Relaxed point defects in K2ZrTe3 (P21/m)

Each is one defect in a periodic cell, named by the atoms that it adds and removes. Nearby atoms may have rearranged, and its site needn't be the most stable one. Unless it was free, the lattice is the bulk crystal's, which may come from another functional.

One Te vacancy (K16Te23Zr8, charge +2), loosely relaxed in r2SCAN:
47
Lattice="8.5581 -8.6414 0.1468 -8.5581 -8.6414 -0.1468 -7.4018 0 -11.6425" pbc="T T T"
Te -10.089 -11.918 -11.564
Te -10.072 -7.556 -11.581
Te -10.093 -3.197 -11.56
Te -1.23 -7.564 -11.23
K -6.908 -11.91 -9.977
K -6.91 -3.227 -9.977
K -6.75 -16.209 -9.866
K -6.945 -7.565 -9.932
Zr -11.019 -9.713 -9.739
Zr -11.018 -5.404 -9.731
Zr -2.51 -9.767 -9.495
Zr -2.503 -5.355 -9.509
Te -12.423 -7.559 -8.315
Te -3.992 -7.559 -8.25
Te -3.952 -11.889 -8.206
Te -3.95 -3.23 -8.218
Te -8.806 -9.758 -8.135
Te -8.801 -5.378 -8.129
Te -0.262 -9.71 -7.917
Te -0.261 -5.418 -7.92
K -5.8 -14.031 -6.162
K -5.879 -9.751 -6.086
K -5.879 -5.376 -6.085
K 2.761 -9.754 -6.018
K -10.079 -7.561 -5.736
K -1.805 -7.56 -5.668
K -1.592 -11.918 -5.57
K -1.604 -3.205 -5.575
Te -7.171 -12.037 -3.715
Te -7.161 -7.561 -3.718
Te 1.381 -11.725 -3.556
Te -3.494 -9.753 -3.47
Te -3.5 -5.38 -3.469
Te -3.538 -14.154 -3.427
Te 4.999 -9.614 -3.301
Zr -4.928 -11.889 -2.094
Zr -4.955 -7.572 -2.096
Zr 3.627 -11.888 -1.939
K -0.47 -13.998 -1.767
K -0.481 -1.124 -1.779
K -0.593 -5.37 -1.652
K -0.582 -9.735 -1.647
Zr 4.188 -7.565 -1.446
Te -5.908 -9.74 -0.276
Te 2.654 -14.04 -0.125
Te 2.659 -9.644 -0.124
Te 2.646 -5.487 -0.145

One Zr vacancy (K16Te24Zr7, charge -4), relaxed in r2SCAN:
47
Lattice="8.5581 -8.6414 0.1468 -8.5581 -8.6414 -0.1468 -7.4018 0 -11.6425" pbc="T T T"
Te -10.016 -11.797 -11.536
Te -10.052 -7.56 -11.516
Te -10.012 -3.309 -11.539
Te -1.466 -7.56 -11.369
K -6.85 -7.569 -10.123
K -6.894 -16.204 -9.879
K -6.85 -11.904 -9.887
K -6.855 -3.222 -9.885
Zr -11.049 -9.702 -9.666
Zr -2.521 -9.703 -9.71
Zr -11.046 -5.404 -9.676
Zr -2.519 -5.406 -9.717
Te -12.484 -7.553 -8.263
Te -4.017 -7.558 -8.3
Te -3.879 -11.914 -8.115
Te -8.765 -9.672 -8.076
Te -8.768 -5.451 -8.078
Te -3.882 -3.2 -8.113
Te -0.288 -9.739 -8.026
Te -0.287 -5.385 -8.03
K -5.808 -5.42 -6.057
K -5.8 -9.711 -6.044
K -5.87 -14.062 -5.927
K 2.664 -9.698 -5.789
K -1.808 -7.556 -5.749
K -10.215 -7.556 -5.593
K -1.451 -11.735 -5.539
K -1.444 -3.385 -5.544
Te 0.921 -7.548 -3.965
Te -7.136 -11.786 -3.659
Te -7.212 -7.56 -3.653
Te -3.368 -1.362 -3.578
Te -3.345 -13.764 -3.543
Te 1.416 -11.984 -3.52
Te -3.491 -9.649 -3.396
Te -3.5 -5.496 -3.402
Zr -4.853 -11.967 -2.085
Zr 3.709 -11.811 -1.958
Zr -4.955 -7.571 -2.035
K -0.398 -9.66 -1.811
K -0.405 -5.453 -1.801
K -0.565 -1.085 -1.657
K -0.546 -14.032 -1.638
Te -5.897 -9.697 -0.182
Te 2.651 -9.892 -0.051
Te 2.67 -14.078 -0.036
Te 2.638 -5.245 -0.045

One Zr vacancy (K16Te24Zr7, charge -3, atomic moments summing to 0.6 μB), relaxed in r2SCAN:
47
Lattice="8.5581 -8.6414 0.1468 -8.5581 -8.6414 -0.1468 -7.4018 0 -11.6425" pbc="T T T"
Te -10.017 -11.81 -11.526
Te -10.046 -7.564 -11.517
Te -10.021 -3.291 -11.521
Te -1.475 -7.563 -11.375
K -6.866 -7.568 -10.086
K -6.884 -16.207 -9.898
K -6.857 -11.904 -9.882
K -6.859 -3.216 -9.873
Zr -11.046 -9.704 -9.664
Zr -2.532 -9.701 -9.708
Zr -11.047 -5.41 -9.674
Zr -2.525 -5.416 -9.717
Te -12.488 -7.555 -8.262
Te -4.02 -7.56 -8.293
Te -3.881 -11.902 -8.136
Te -8.775 -9.679 -8.075
Te -8.778 -5.446 -8.081
Te -3.877 -3.215 -8.128
Te -0.287 -9.7 -7.99
Te -0.289 -5.418 -8.005
K -5.82 -5.429 -6.062
K -5.81 -13.979 -6.007
K -5.803 -9.705 -6.047
K 2.731 -9.761 -5.845
K -1.819 -7.549 -5.737
K -1.475 -11.773 -5.559
K -10.2 -7.562 -5.592
K -1.457 -3.355 -5.558
Te 0.994 -7.524 -3.949
Te -7.138 -11.793 -3.662
Te -7.196 -7.565 -3.643
Te -3.376 -1.351 -3.563
Te -3.357 -13.794 -3.542
Te 1.403 -11.97 -3.534
Te -3.467 -9.652 -3.406
Te -3.496 -5.494 -3.419
Zr -4.847 -11.971 -2.088
Zr 3.696 -11.814 -1.962
Zr -4.947 -7.569 -2.021
K -0.435 -9.71 -1.761
K -0.462 -5.391 -1.756
K -0.559 -1.081 -1.653
K -0.543 -14.04 -1.639
Te -5.882 -9.71 -0.184
Te 2.639 -9.868 -0.069
Te 2.623 -5.267 -0.059
Te 2.675 -14.069 -0.037

One interstitial Te atom (K16Te25Zr8, charge -2), loosely relaxed in r2SCAN:
49
Lattice="8.5581 -8.6414 0.1468 -8.5581 -8.6414 -0.1468 -7.4018 0 -11.6425" pbc="T T T"
Te -10.226 -7.601 -11.308
K -6.775 -16.234 -9.962
K -6.815 -12.075 -9.937
Zr -10.942 -10.246 -9.854
K -6.931 -7.611 -9.948
K -6.814 -3.119 -9.93
Zr -10.936 -4.99 -9.838
Zr -2.436 -9.609 -9.655
Zr -2.431 -5.606 -9.667
Te -3.902 -11.586 -8.227
Te -8.707 -9.909 -8.174
Te -12.796 -9.029 -8.176
Te -3.969 -7.607 -8.22
Te -8.696 -5.312 -8.173
Te -3.906 -3.645 -8.243
Te -4.191 -14.889 -8.006
Te -0.246 -9.678 -7.972
Te -0.246 -5.524 -7.977
K -5.863 -9.752 -6.063
K -10.279 -7.621 -6.085
K -5.867 -5.469 -6.062
K -6.33 -14.008 -5.792
K -1.628 -11.937 -5.642
K 2.224 -9.767 -5.619
K -1.674 -7.591 -5.596
K -1.638 -3.272 -5.639
Te -7.052 -7.611 -3.672
Te -3.576 -14.13 -3.583
Te -7.252 -11.841 -3.595
Te 1.319 -12.004 -3.465
Te -3.436 -9.787 -3.461
Te -3.441 -5.422 -3.453
Te 4.994 -9.702 -3.435
Te 1.189 -7.581 -3.353
Zr -4.919 -11.988 -2.093
Zr 3.638 -11.855 -1.954
Zr -4.8 -7.605 -2.034
K -0.533 -14.219 -1.851
Zr 3.595 -7.603 -1.94
K -0.527 -1.006 -1.817
K -0.599 -9.772 -1.55
K -0.607 -5.425 -1.533
Te -5.838 -9.853 -0.328
Te 2.72 -14 -0.168
Te -2.533 -12.161 -0.109
Te 2.636 -9.746 -0.123
Te 2.638 -5.459 -0.122
Te -2.556 -3.064 -0.09
Te 5.969 -7.61 0.073

One interstitial Te atom (K16Te25Zr8, charge -1, atomic moments summing to 0.6 μB), loosely relaxed in r2SCAN:
49
Lattice="8.5581 -8.6414 0.1468 -8.5581 -8.6414 -0.1468 -7.4018 0 -11.6425" pbc="T T T"
Te -10.205 -7.603 -11.343
K -6.781 -16.238 -9.97
K -6.915 -7.611 -9.971
K -6.815 -3.122 -9.951
K -6.817 -12.08 -9.949
Zr -10.9 -10.177 -9.87
Zr -10.905 -5.041 -9.848
Zr -2.431 -9.611 -9.635
Zr -2.426 -5.621 -9.648
Te -3.884 -11.645 -8.253
Te -3.874 -3.577 -8.283
Te -8.696 -9.894 -8.183
Te -12.807 -9.009 -8.151
Te -3.963 -7.604 -8.217
Te -8.688 -5.325 -8.184
Te -4.205 -14.903 -7.97
Te -0.249 -9.685 -7.973
Te -0.251 -5.529 -7.975
K -5.851 -9.77 -6.063
K -5.849 -5.439 -6.07
K -10.259 -7.617 -6.045
K -6.347 -14.012 -5.77
K -1.629 -11.952 -5.635
K 2.21 -9.779 -5.605
K -1.669 -7.594 -5.575
K -1.627 -3.258 -5.637
Te -7.067 -7.605 -3.7
Te -3.584 -14.126 -3.573
Te -7.265 -11.828 -3.593
Te 1.301 -12.016 -3.459
Te -3.436 -9.792 -3.459
Te -3.44 -5.411 -3.455
Te 4.984 -9.712 -3.426
Te 1.177 -7.589 -3.351
Zr -4.939 -11.97 -2.104
Zr -4.828 -7.604 -2.069
Zr 3.615 -11.872 -1.967
Zr 3.575 -7.602 -1.951
K -0.538 -14.219 -1.836
K -0.535 -0.998 -1.813
K -0.589 -9.786 -1.555
K -0.593 -5.412 -1.544
Te -5.835 -9.832 -0.327
Te 2.726 -14.018 -0.167
Te -2.556 -12.148 -0.08
Te 2.645 -9.754 -0.12
Te 2.647 -5.457 -0.118
Te -2.573 -3.076 -0.07
Te 5.951 -7.61 0.085

One interstitial K atom (K17Te24Zr8, charge +1), relaxed in r2SCAN:
49
Lattice="8.5581 -8.6414 0.1468 -8.5581 -8.6414 -0.1468 -7.4018 0 -11.6425" pbc="T T T"
Te -10.077 -3.233 -11.567
Te -10.097 -11.873 -11.539
Te -10.08 -7.571 -11.549
Te -1.518 -7.537 -11.405
K -6.918 -3.247 -10.199
K -6.889 -16.156 -9.967
K -6.952 -11.885 -9.982
K -6.888 -7.615 -9.969
Zr -11.104 -5.386 -9.781
Zr -11.055 -9.699 -9.718
Zr -2.545 -9.712 -9.638
Zr -2.496 -5.402 -9.566
Te -12.491 -7.503 -8.363
Te -3.99 -11.869 -8.262
Te -3.935 -7.596 -8.215
Te -8.853 -5.497 -8.183
Te -3.965 -3.23 -8.183
Te -8.843 -9.73 -8.1
Te -0.293 -9.632 -8.041
Te -0.278 -5.393 -7.95
K -7.043 -3.241 -6.855
K -5.903 -13.982 -6.077
K -5.908 -9.782 -6.076
K -5.509 -5.787 -5.899
K 3.059 -9.337 -5.755
K -10.088 -7.543 -5.693
K -1.834 -11.878 -5.611
K -1.529 -7.575 -5.548
K -1.574 -3.24 -5.541
Te -7.196 -11.881 -3.634
Te -7.175 -7.577 -3.635
Te -3.511 -14.05 -3.468
Te 1.434 -11.878 -3.495
Te -3.51 -9.728 -3.467
Te 1.388 -7.538 -3.491
Te -3.403 -5.425 -3.362
Te 5.163 -9.719 -3.213
Zr -4.934 -11.89 -2.078
Zr -4.925 -7.588 -2.041
Zr 3.687 -11.891 -1.905
Zr 3.638 -7.557 -1.899
K -0.55 -14.022 -1.711
K -0.55 -9.729 -1.711
K -0.492 -5.425 -1.638
K -0.49 -1.047 -1.634
Te -5.899 -9.72 -0.225
Te 2.635 -14.037 -0.115
Te 2.636 -9.738 -0.114
Te 2.664 -5.417 -0.082

One interstitial Zr atom (K16Te24Zr9, charge +4), relaxed in r2SCAN:
49
Lattice="8.5581 -8.6414 0.1468 -8.5581 -8.6414 -0.1468 -7.4018 0 -11.6425" pbc="T T T"
Te -10.028 -11.881 -11.56
Te -10.008 -7.44 -11.606
Te -10.034 -3.234 -11.577
Te -1.444 -7.667 -11.448
K -6.849 -16.248 -10.036
K -6.562 -11.886 -10.014
Zr -11.347 -9.256 -10.03
K -6.857 -7.524 -10.043
Zr -2.806 -5.86 -9.877
K -6.953 -3.24 -9.916
Zr -10.973 -5.25 -9.697
Zr -2.411 -9.858 -9.55
Zr -9.833 -11.884 -8.845
Te -12.507 -7.443 -8.325
Te -3.963 -7.679 -8.183
Te -3.923 -3.241 -8.213
Te -3.854 -11.873 -8.089
Te -8.856 -9.496 -8.102
Te -8.783 -5.439 -8.096
Te -0.296 -5.628 -7.962
Te -0.221 -9.684 -7.944
K -5.795 -14.035 -6.015
K -5.797 -9.725 -6.016
K -5.874 -5.432 -6.026
K 2.684 -9.691 -5.878
K -10.155 -7.476 -5.594
K -1.5 -11.877 -5.512
K -1.59 -7.63 -5.446
K -1.603 -3.235 -5.199
Te -7.137 -11.875 -3.727
Te -7.171 -7.6 -3.668
Te 1.397 -11.879 -3.531
Te 1.395 -7.517 -3.515
Te -3.458 -14.047 -3.382
Te -3.455 -9.72 -3.388
Te -3.511 -5.416 -3.447
Te 5.047 -9.71 -3.295
Zr -4.905 -11.878 -2.215
Zr -4.946 -7.517 -2.116
Zr 3.617 -7.606 -1.956
Zr 3.589 -11.885 -1.937
K -0.528 -5.346 -1.758
K -0.529 -1.122 -1.753
K -0.442 -14.049 -1.692
K -0.439 -9.707 -1.69
Te -5.969 -9.775 -0.312
Te 2.58 -5.345 -0.164
Te 2.713 -14.063 -0.092
Te 2.712 -9.712 -0.091

One interstitial Zr atom (K16Te24Zr9, charge +2), loosely relaxed in r2SCAN:
49
Lattice="8.5581 -8.6414 0.1468 -8.5581 -8.6414 -0.1468 -7.4018 0 -11.6425" pbc="T T T"
Te -9.994 -11.879 -11.586
Te -10.032 -7.48 -11.597
Te -10.052 -3.239 -11.584
Te -1.468 -7.64 -11.446
K -6.847 -16.248 -10.004
K -6.568 -11.889 -9.983
K -6.851 -7.519 -10.014
K -6.942 -3.238 -9.96
Zr -11.3 -9.401 -9.903
Zr -2.727 -5.724 -9.755
Zr -11.012 -5.332 -9.723
Zr -2.452 -9.797 -9.573
Zr -9.816 -11.873 -8.828
Te -12.519 -7.434 -8.278
Te -3.964 -3.22 -8.197
Te -3.853 -11.88 -8.101
Te -8.819 -9.491 -8.081
Te -3.962 -7.677 -8.141
Te -8.777 -5.397 -8.12
Te -0.218 -9.725 -7.967
Te -0.268 -5.63 -7.941
K -5.863 -5.433 -6.075
K -5.813 -14.028 -6.038
K -5.808 -9.737 -6.038
K 2.697 -9.686 -5.915
K -10.155 -7.459 -5.638
K -1.499 -11.88 -5.547
K -1.589 -7.648 -5.491
K -1.597 -3.23 -5.218
Te -7.156 -11.878 -3.706
Te -7.161 -7.584 -3.692
Te 1.395 -11.879 -3.543
Te 1.397 -7.528 -3.534
Te -3.507 -5.422 -3.472
Te -3.461 -14.024 -3.418
Te -3.454 -9.742 -3.421
Te 5.05 -9.703 -3.319
Zr -4.927 -11.878 -2.161
Zr -4.933 -7.549 -2.109
Zr 3.617 -11.886 -1.956
Zr 3.624 -7.576 -1.951
K -0.467 -14.064 -1.696
K -0.465 -9.69 -1.691
K -0.538 -5.385 -1.726
K -0.538 -1.087 -1.733
Te -5.96 -9.74 -0.302
Te 2.683 -14.06 -0.11
Te 2.685 -9.712 -0.105
Te 2.607 -5.374 -0.143

One interstitial Zr atom (K16Te24Zr9, charge +3, atomic moments summing to 0.6 μB), relaxed in r2SCAN:
49
Lattice="8.5581 -8.6414 0.1468 -8.5581 -8.6414 -0.1468 -7.4018 0 -11.6425" pbc="T T T"
Te -10.021 -11.891 -11.574
Te -10.017 -7.452 -11.597
Te -10.04 -3.236 -11.577
Te -1.445 -7.666 -11.442
K -6.844 -16.245 -10.014
K -6.565 -11.888 -9.993
Zr -11.322 -9.335 -9.973
K -6.856 -7.519 -10.032
K -6.95 -3.238 -9.941
Zr -2.769 -5.806 -9.84
Zr -10.996 -5.3 -9.712
Zr -2.431 -9.833 -9.56
Zr -9.849 -11.863 -8.843
Te -12.504 -7.437 -8.297
Te -3.955 -7.679 -8.17
Te -3.955 -3.239 -8.207
Te -3.847 -11.878 -8.093
Te -8.824 -9.493 -8.08
Te -8.782 -5.427 -8.107
Te -0.222 -9.7 -7.952
Te -0.29 -5.615 -7.954
K -5.794 -14.03 -6.026
K -5.794 -9.731 -6.027
K -5.871 -5.434 -6.048
K 2.691 -9.682 -5.895
K -10.154 -7.468 -5.615
K -1.498 -11.88 -5.525
K -1.589 -7.633 -5.469
K -1.597 -3.231 -5.205
Te -7.142 -11.876 -3.719
Te -7.162 -7.588 -3.684
Te 1.396 -11.876 -3.535
Te 1.398 -7.522 -3.521
Te -3.511 -5.415 -3.46
Te -3.466 -14.044 -3.395
Te -3.459 -9.722 -3.405
Te 5.047 -9.708 -3.303
Zr -4.913 -11.873 -2.197
Zr -4.939 -7.526 -2.109
Zr 3.6 -11.888 -1.94
Zr 3.621 -7.598 -1.95
K -0.456 -14.058 -1.693
K -0.457 -9.7 -1.684
K -0.536 -5.362 -1.743
K -0.528 -1.104 -1.747
Te -5.964 -9.759 -0.316
Te 2.593 -5.353 -0.163
Te 2.695 -14.06 -0.102
Te 2.699 -9.715 -0.098

Te in place of one K atom (K15Te25Zr8, charge +1), loosely relaxed in r2SCAN:
48
Lattice="8.5581 -8.6414 0.1468 -8.5581 -8.6414 -0.1468 -7.4018 0 -11.6425" pbc="T T T"
Te -10.065 -11.901 -11.603
Te -9.992 -7.56 -11.584
Te -10.055 -3.222 -11.594
Te -1.563 -7.566 -11.4
K -6.83 -11.983 -9.986
K -6.826 -3.152 -9.967
K -6.934 -7.569 -9.922
Zr -10.985 -9.697 -9.772
Zr -2.773 -9.733 -9.82
Zr -10.977 -5.416 -9.764
Zr -2.776 -5.395 -9.819
Te -12.368 -7.554 -8.392
Te 1.148 -7.565 -8.448
Te -3.861 -11.851 -8.192
Te -3.947 -7.558 -8.241
Te -3.853 -3.274 -8.179
Te -8.769 -9.831 -8.119
Te -8.761 -5.319 -8.107
Te -0.411 -9.811 -8.002
Te -0.4 -5.311 -8.004
K -5.842 -9.725 -6.09
K -5.836 -5.409 -6.089
K -5.782 -14.062 -6.049
K 2.781 -9.716 -5.904
K -10.072 -7.571 -5.742
K -1.547 -7.554 -5.557
K -1.547 -11.937 -5.439
K -1.549 -3.188 -5.433
Te -7.154 -11.842 -3.683
Te -7.148 -7.561 -3.699
Te 1.413 -7.566 -3.56
Te 1.409 -11.921 -3.535
Te -3.477 -9.704 -3.507
Te -3.482 -5.434 -3.499
Te -3.432 -14.055 -3.417
Te 5.124 -9.726 -3.27
Zr -4.899 -11.814 -2.116
Zr -4.948 -7.573 -2.073
Zr 3.659 -11.962 -1.963
Zr 3.662 -7.568 -1.983
K -0.542 -9.739 -1.766
K -0.538 -5.386 -1.767
K -0.446 -14.133 -1.571
K -0.447 -0.991 -1.569
Te -5.848 -9.707 -0.229
Te 2.545 -9.737 -0.178
Te 2.551 -5.398 -0.18
Te 2.715 -14.077 -0.082

Te in place of one K atom (K15Te25Zr8, charge +3), relaxed in r2SCAN:
48
Lattice="8.5581 -8.6414 0.1468 -8.5581 -8.6414 -0.1468 -7.4018 0 -11.6425" pbc="T T T"
Te -10.002 -11.983 -11.585
Te -10.014 -3.165 -11.585
Te -10.025 -7.584 -11.463
Te -1.473 -7.567 -11.311
K -6.802 -11.892 -10.106
Zr -11.227 -9.946 -10.088
Zr -11.215 -5.208 -10.091
K -6.822 -3.255 -10.109
K -6.872 -7.583 -9.801
K -7.013 -16.197 -9.704
Zr -2.51 -9.675 -9.525
Zr -2.525 -5.455 -9.535
Te -12.215 -7.589 -8.264
Te -3.925 -11.92 -8.242
Te -3.951 -3.228 -8.249
Te -3.867 -7.565 -8.074
Te -8.934 -10.023 -8.013
Te -8.908 -5.181 -8.026
Te -0.242 -10.006 -7.907
Te -0.252 -5.078 -7.902
Te -9.801 -7.577 -6.863
K -5.827 -14.027 -5.996
K -5.759 -9.839 -6.015
K -5.747 -5.32 -6.014
K 2.704 -9.779 -5.848
K -1.458 -7.559 -5.546
K -1.648 -11.92 -5.346
K -1.661 -3.228 -5.322
Te -7.059 -7.575 -3.808
Te -7.174 -11.889 -3.591
Te 1.383 -11.907 -3.45
Te 1.4 -7.572 -3.524
Te -3.52 -14.09 -3.411
Te -3.462 -9.773 -3.378
Te -3.464 -5.387 -3.375
Te 5.028 -9.701 -3.276
Zr -4.864 -7.58 -2.177
Zr -4.928 -11.964 -2.06
Zr 3.633 -11.826 -1.928
Zr 3.598 -7.578 -1.915
K -0.529 -14.204 -1.82
K -0.536 -0.939 -1.819
K -0.48 -9.694 -1.659
K -0.487 -5.463 -1.657
Te -6.002 -9.645 -0.262
Te 2.564 -14.152 -0.116
Te 2.69 -9.713 -0.034
Te 2.675 -5.445 -0.035

Te in place of one K atom (K15Te25Zr8, charge -1), relaxed in r2SCAN:
48
Lattice="8.5581 -8.6414 0.1468 -8.5581 -8.6414 -0.1468 -7.4018 0 -11.6425" pbc="T T T"
Te -9.969 -7.59 -11.676
Te -10.043 -11.98 -11.611
Te -10.033 -3.172 -11.615
Te -1.593 -7.571 -11.381
K -6.906 -7.608 -10.058
K -6.896 -12.23 -9.897
Zr -10.943 -9.79 -9.873
K -6.908 -3.001 -9.949
Zr -10.945 -5.351 -9.836
Zr -2.552 -9.728 -9.566
Zr -2.656 -5.453 -9.639
Te -6.539 -15.606 -8.702
Te -12.272 -7.578 -8.459
Te -3.93 -3.191 -8.255
Te -3.921 -11.984 -8.244
Te -8.761 -9.781 -8.183
Te -4.062 -7.597 -8.215
Te -8.723 -5.394 -8.196
Te -0.443 -9.765 -7.908
Te -0.527 -5.461 -7.901
K -5.815 -5.366 -6.154
K -5.82 -9.784 -6.14
K 2.63 -9.573 -6.056
K -5.807 -13.967 -5.91
K -10.055 -7.555 -5.743
K -1.594 -11.984 -5.598
K -1.593 -3.173 -5.578
K -1.634 -7.619 -5.54
Te -7.097 -7.567 -3.77
Te -7.195 -11.792 -3.659
Te 1.393 -11.928 -3.602
Te -3.451 -5.388 -3.552
Te -3.456 -9.787 -3.515
Te 1.348 -7.563 -3.503
Te -3.453 -14.088 -3.391
Te 5.081 -9.692 -3.341
Zr -4.86 -7.563 -2.151
Zr -4.935 -11.863 -2.078
Zr 3.629 -11.906 -1.99
Zr 3.604 -7.604 -1.913
K -0.507 -9.823 -1.735
K -0.54 -5.34 -1.738
K -0.419 -14.186 -1.582
K -0.477 -0.922 -1.593
Te -5.826 -9.682 -0.285
Te 2.786 -14.079 -0.191
Te 2.6 -9.816 -0.124
Te 2.56 -5.372 -0.13

Te in place of one K atom (K15Te25Zr8, charge -3), loosely relaxed in r2SCAN:
48
Lattice="8.5581 -8.6414 0.1468 -8.5581 -8.6414 -0.1468 -7.4018 0 -11.6425" pbc="T T T"
Te -9.887 -7.558 -11.614
Te -10.072 -11.931 -11.544
Te -10.061 -3.171 -11.538
Te -1.849 -7.562 -11.358
Te -6.908 -16.196 -10.135
K -6.877 -12.32 -9.987
K -6.843 -7.562 -10.026
K -6.884 -2.78 -9.964
Zr -10.922 -5.432 -9.751
Zr -10.923 -9.674 -9.749
Zr -2.673 -9.753 -9.52
Zr -2.672 -5.387 -9.533
Te -12.242 -7.551 -8.324
Te -3.967 -12.047 -8.183
Te -8.621 -9.819 -8.186
Te -8.621 -5.307 -8.186
Te -3.953 -3.076 -8.19
Te -4.09 -7.556 -8.114
Te -0.448 -5.52 -7.977
Te -0.517 -9.688 -7.894
K -5.944 -14.141 -6.12
K -5.784 -9.793 -6.094
K -5.792 -5.333 -6.098
K 2.62 -9.633 -5.971
K -9.952 -7.558 -5.762
K -1.562 -11.99 -5.581
K -1.542 -3.168 -5.615
K -1.668 -7.558 -5.518
Te -7.186 -11.774 -3.666
Te -7.048 -7.559 -3.744
Te -3.379 -5.319 -3.558
Te 1.38 -11.981 -3.516
Te -3.379 -9.809 -3.542
Te 1.289 -7.561 -3.497
Te -3.487 -14.084 -3.428
Te 5.094 -9.683 -3.291
Zr -4.732 -7.57 -2.202
Zr -4.944 -11.775 -2.004
Zr 3.632 -11.996 -1.873
Zr 3.62 -7.572 -1.938
K -0.508 -9.835 -1.699
K -0.511 -5.279 -1.701
K -0.47 -14.281 -1.456
K -0.476 -0.825 -1.453
Te -5.726 -9.548 -0.285
Te 2.867 -14.185 -0.151
Te 2.552 -9.834 -0.099
Te 2.541 -5.279 -0.087

Te in place of one Zr atom (K16Te25Zr7, charge -2), loosely relaxed in r2SCAN:
48
Lattice="8.5581 -8.6414 0.1468 -8.5581 -8.6414 -0.1468 -7.4018 0 -11.6425" pbc="T T T"
Te -10.022 -11.827 -11.533
Te -10.032 -7.558 -11.524
Te -10.017 -3.307 -11.532
Te -1.483 -7.605 -11.376
K -6.81 -7.589 -10.028
K -6.864 -3.254 -9.951
K -6.879 -16.226 -9.902
K -6.892 -11.961 -9.847
Zr -11.031 -9.707 -9.698
Zr -11.019 -5.409 -9.686
Zr -2.492 -5.427 -9.669
Zr -2.522 -9.773 -9.623
Te -12.468 -7.569 -8.279
Te -3.919 -7.571 -8.216
Te -3.904 -3.261 -8.187
Te -3.869 -11.931 -8.106
Te -8.786 -9.687 -8.083
Te -8.764 -5.455 -8.091
Te -0.231 -9.721 -8.009
Te -0.269 -5.414 -7.972
K -5.819 -9.693 -6.067
K -5.801 -14.012 -6.014
K -5.813 -5.426 -6.048
K 2.703 -9.796 -5.938
K -1.423 -11.721 -5.625
K -10.188 -7.504 -5.609
K -1.578 -7.518 -5.65
K -1.536 -3.244 -5.561
Te -7.142 -11.814 -3.697
Te -7.19 -7.55 -3.656
Te 1.276 -7.59 -3.695
Te -3.284 -13.554 -3.603
Te 1.382 -11.933 -3.517
Te -3.406 -9.519 -3.507
Te -3.444 -5.418 -3.438
Te 5 -9.868 -3.299
Zr -4.795 -11.736 -2.184
Zr -4.941 -7.561 -2.053
Te 3.584 -7.568 -2.084
Zr 3.551 -12.047 -1.813
K -0.471 -9.736 -1.689
K -0.458 -5.396 -1.723
K -0.536 -1.094 -1.684
K -0.539 -14.034 -1.649
Te -5.888 -9.686 -0.201
Te 2.724 -5.293 -0.144
Te 2.635 -14.147 0.015
Te 2.641 -10.048 0.035

Te in place of one Zr atom (K16Te25Zr7, charge -1, atomic moments summing to 0.6 μB), relaxed in r2SCAN:
48
Lattice="8.5581 -8.6414 0.1468 -8.5581 -8.6414 -0.1468 -7.4018 0 -11.6425" pbc="T T T"
Te -10.028 -11.814 -11.532
Te -10.024 -7.555 -11.537
Te -10.033 -3.281 -11.545
Te -1.453 -7.564 -11.353
K -6.846 -7.567 -9.997
K -6.858 -16.209 -9.888
K -6.892 -11.885 -9.932
K -6.894 -3.243 -9.941
Zr -11.017 -9.682 -9.694
Zr -11.007 -5.411 -9.71
Zr -2.485 -9.736 -9.589
Zr -2.472 -5.374 -9.609
Te -12.462 -7.547 -8.284
Te -3.913 -11.875 -8.201
Te -3.92 -7.554 -8.219
Te -3.915 -3.236 -8.192
Te -8.776 -9.692 -8.081
Te -8.779 -5.427 -8.075
Te -0.24 -9.737 -7.97
Te -0.233 -5.389 -7.966
K -5.811 -9.687 -6.067
K -5.813 -5.431 -6.063
K -5.803 -13.99 -6.044
K 2.702 -9.789 -5.929
K -1.548 -11.858 -5.581
K -10.156 -7.556 -5.641
K -1.583 -7.556 -5.626
K -1.522 -3.274 -5.583
Te -7.156 -11.811 -3.688
Te -7.175 -7.558 -3.666
Te 1.371 -7.56 -3.65
Te 1.368 -11.956 -3.545
Te -3.429 -9.663 -3.484
Te -3.435 -5.464 -3.473
Te -3.429 -13.88 -3.445
Te 5.057 -9.876 -3.374
Zr -4.893 -11.768 -2.084
Zr -4.933 -7.57 -2.064
Te 3.647 -7.574 -1.958
Zr 3.624 -12.012 -1.939
K -0.475 -9.728 -1.733
K -0.466 -5.386 -1.733
K -0.543 -1.075 -1.687
K -0.507 -14.049 -1.636
Te -5.901 -9.681 -0.188
Te 2.675 -9.835 -0.097
Te 2.694 -5.307 -0.078
Te 2.659 -14.094 -0.038

K in place of one Te atom (K17Te23Zr8, charge +3), relaxed in r2SCAN:
48
Lattice="8.5581 -8.6414 0.1468 -8.5581 -8.6414 -0.1468 -7.4018 0 -11.6425" pbc="T T T"
Te -10.125 -11.984 -11.551
Te -10.12 -7.559 -11.584
Te -10.135 -3.126 -11.549
Te -1.063 -7.567 -11.119
K -6.922 -11.937 -9.991
K -6.919 -3.197 -9.988
K -6.979 -7.567 -9.919
K -6.665 -16.211 -9.825
Zr -11.034 -9.744 -9.754
Zr -11.038 -5.377 -9.754
Zr -2.486 -9.722 -9.464
Zr -2.482 -5.402 -9.482
Te -3.942 -11.842 -8.258
Te -12.381 -7.56 -8.312
Te -4.007 -7.556 -8.264
Te -3.934 -3.28 -8.257
Te -8.822 -9.791 -8.165
Te -8.824 -5.339 -8.167
Te -0.256 -9.68 -7.869
Te -0.261 -5.451 -7.872
K -5.691 -13.908 -6.351
K 2.856 -9.872 -6.193
K -5.947 -9.819 -6.067
K -5.942 -5.317 -6.07
K -10.041 -7.561 -5.78
K -1.935 -7.563 -5.653
K -1.615 -11.916 -5.57
K -1.618 -3.212 -5.57
Te -7.166 -7.562 -3.753
Te -7.179 -12.299 -3.712
Te 1.37 -11.474 -3.552
Te -3.542 -9.791 -3.466
K 1.752 -7.525 -3.485
Te -3.542 -5.351 -3.463
Te -3.547 -14.2 -3.438
Te 4.984 -9.572 -3.308
Zr -4.927 -11.928 -2.072
Zr -4.981 -7.574 -2.104
Zr 3.623 -11.857 -1.92
K -0.445 -1.183 -1.865
K -0.438 -13.946 -1.849
K -0.729 -9.838 -1.486
K -0.734 -5.269 -1.482
Zr 4.353 -7.567 -1.326
Te -5.932 -9.767 -0.306
Te 2.626 -14.018 -0.154
Te 2.652 -5.544 -0.152
Te 2.663 -9.59 -0.145
